Relaxed structures from a DFT study of one Pt atom on free-standing monolayer 1T-PtSe2 with two Se vacancies, one in each face and as close as they can be

They can include metastable forms and reference structures, such as a clean host or a free molecule. Learned potentials proposed many of the starting structures, and made any amorphous part.

A slab (Pt17Se30), relaxed in r2SCAN+rVV10:
47
Lattice="14.737 0 0 -7.3685 12.7626 0 0 0 17" pbc="T T F"
Se 0.886 2.601 7.124
Se -0.933 5.841 7.133
Se -2.779 9.037 7.134
Se 0.933 9.05 7.141
Se -4.676 12.233 7.125
Se 11.963 2.63 7.184
Se 4.638 2.68 7.157
Se 8.294 2.656 7.213
Se 2.765 5.849 7.173
Se 10.119 5.845 7.193
Se 6.445 5.859 7.213
Se 4.646 9.105 7.211
Se 8.258 9.05 7.185
Se -0.923 12.237 7.172
Se 2.838 12.237 7.211
Pt 2.747 1.589 8.422
Pt 6.433 1.589 8.518
Pt 10.154 1.59 8.543
Pt 13.811 1.578 8.489
Pt 0.902 4.757 8.453
Pt 4.591 4.78 8.518
Pt 8.286 4.786 8.529
Pt 11.977 4.775 8.493
Pt -0.923 7.978 8.453
Pt 2.776 7.995 8.482
Pt 6.452 8.002 8.543
Pt 10.121 7.988 8.493
Pt -2.8 11.169 8.453
Pt 0.941 11.173 8.482
Pt 8.27 11.175 8.49
Pt 4.647 11.193 8.584
Se 4.539 0.519 9.796
Se 8.289 0.519 9.838
Se -0.911 3.709 9.778
Se 2.716 3.675 9.797
Se 6.433 3.717 9.848
Se -2.748 6.924 9.805
Se 0.905 6.91 9.788
Se 4.592 6.923 9.839
Se -4.613 10.123 9.779
Se -0.935 10.095 9.788
Se 2.722 10.083 9.835
Pt 0.94 0.545 9.876
Se 12.045 0.536 9.852
Se 10.141 3.727 9.851
Se 8.296 6.923 9.852
Se 6.483 10.167 9.853

A slab (Pt17Se30), relaxed in r2SCAN+rVV10:
47
Lattice="14.737 0 0 -7.3685 12.7626 0 0 0 17" pbc="T T F"
Se 1.436 2.854 6.72
Se 4.766 2.702 7.295
Se 11.961 2.685 7.337
Se -0.967 5.9 7.344
Se 2.802 5.886 7.336
Se 6.507 5.838 7.418
Se 10.103 5.833 7.419
Se -2.828 9.046 7.407
Se 0.896 9.044 7.419
Se -4.843 12.174 7.431
Se -0.97 12.222 7.411
Se 8.367 2.601 7.468
Se 8.227 9.043 7.528
Se 4.607 9.051 7.548
Se 2.844 12.135 7.547
Pt -0.387 2.42 8.081
Pt 2.762 1.652 8.445
Pt 13.726 0.059 8.462
Pt 0.923 4.828 8.6
Pt 6.432 1.571 8.747
Pt -2.768 4.795 8.718
Pt 4.618 4.769 8.681
Pt -0.969 7.992 8.719
Pt -2.877 11.177 8.705
Pt 10.234 1.54 8.804
Pt 8.309 4.74 8.772
Pt 2.722 7.943 8.762
Pt 6.437 7.932 8.83
Pt 10.093 7.967 8.766
Pt 0.88 11.149 8.767
Pt 8.139 11.076 8.91
Pt 4.516 11.02 9.043
Se 2.731 3.679 9.884
Se 4.429 0.576 9.968
Se -0.902 3.759 10.005
Se 0.855 6.863 10.021
Se 8.295 0.508 10.092
Se 12.095 0.451 10.119
Se 6.43 3.698 10.064
Se 10.182 3.693 10.086
Se 4.563 6.844 10.081
Se -2.778 6.912 10.061
Se 8.295 6.854 10.121
Se -4.615 10.089 10.097
Se -1.015 10.123 10.054
Se 2.553 9.972 10.202
Se 6.405 9.983 10.28

A slab (Pt17Se30), relaxed in r2SCAN+rVV10:
47
Lattice="14.737 0 0 -7.3685 12.7626 0 0 0 17" pbc="T T F"
Se 1.459 2.848 6.824
Se 11.592 2.747 7.013
Se -0.933 5.909 7.134
Se 2.874 5.913 7.24
Pt -0.815 2.356 7.294
Se 4.768 2.689 7.292
Se 6.494 5.861 7.348
Se 10.047 5.902 7.301
Se 0.923 9.049 7.319
Se -2.818 9.058 7.322
Se 8.295 2.616 7.388
Se 8.249 9.07 7.442
Se -4.766 12.191 7.413
Se -0.955 12.224 7.375
Se 4.63 9.084 7.464
Se 2.821 12.136 7.453
Pt 13.734 0.048 8.249
Pt 0.992 4.805 8.4
Pt 2.841 1.611 8.5
Pt 11.939 4.793 8.471
Pt 4.635 4.78 8.631
Pt -0.945 7.969 8.584
Pt 10.166 1.55 8.679
Pt 6.436 1.57 8.724
Pt 8.298 4.77 8.682
Pt 2.754 7.953 8.662
Pt 10.104 7.989 8.688
Pt 0.894 11.134 8.701
Pt -2.833 11.156 8.677
Pt 6.451 7.971 8.751
Pt 8.185 11.132 8.84
Pt 4.532 11.062 8.943
Se -0.874 3.515 9.399
Se 2.73 3.704 9.836
Se 12.122 0.528 9.927
Se 10.2 3.719 9.933
Se 0.862 6.829 9.882
Se -2.74 6.856 9.905
Se 4.495 0.522 9.994
Se 6.448 3.715 10.024
Se 4.582 6.874 10.004
Se 8.303 6.878 10.039
Se -0.974 10.057 9.987
Se 8.303 0.487 10.054
Se 2.595 9.975 10.111
Se -4.582 10.076 10.065
Se 6.436 10.04 10.176

A slab (Pt17Se30), relaxed in r2SCAN+rVV10:
47
Lattice="14.737 0 0 -7.3685 12.7626 0 0 0 17" pbc="T T F"
Se 1.41 2.841 6.854
Se 11.491 2.781 6.94
Pt -0.919 2.431 7.033
Se -0.935 5.881 7.15
Se 2.88 5.906 7.289
Se 10.023 5.877 7.343
Se -2.813 9.023 7.326
Se 0.94 9.04 7.314
Se 4.712 2.631 7.378
Se 8.208 2.598 7.439
Se 6.465 5.828 7.408
Se 4.669 9.06 7.426
Se -4.781 12.184 7.364
Se -0.95 12.215 7.418
Se 2.848 12.163 7.4
Se 8.27 9.025 7.462
Pt 0.996 4.795 8.421
Pt 11.919 4.758 8.469
Pt 2.655 1.56 8.557
Pt -0.929 7.96 8.592
Pt 10.173 1.552 8.653
Pt 4.605 4.744 8.697
Pt 8.275 4.744 8.73
Pt 10.129 7.938 8.721
Pt 2.784 7.969 8.669
Pt -2.857 11.141 8.665
Pt 0.929 11.132 8.69
Pt 6.421 1.534 8.806
Pt 6.461 7.966 8.78
Pt 4.638 11.134 8.814
Pt 8.201 11.147 8.796
Pt -0.191 0.728 9.007
Se -0.834 3.354 9.262
Se 12.283 0.517 9.847
Se 2.679 3.675 9.884
Se 10.197 3.685 9.944
Se -2.7 6.807 9.919
Se 0.882 6.836 9.891
Se 4.412 0.492 10.011
Se 4.586 6.874 10.033
Se -4.657 10.091 9.996
Se -0.961 10.065 9.977
Se 2.726 10.056 10.025
Se 8.362 0.466 10.072
Se 6.425 3.688 10.082
Se 8.306 6.861 10.079
Se 6.449 10.085 10.146
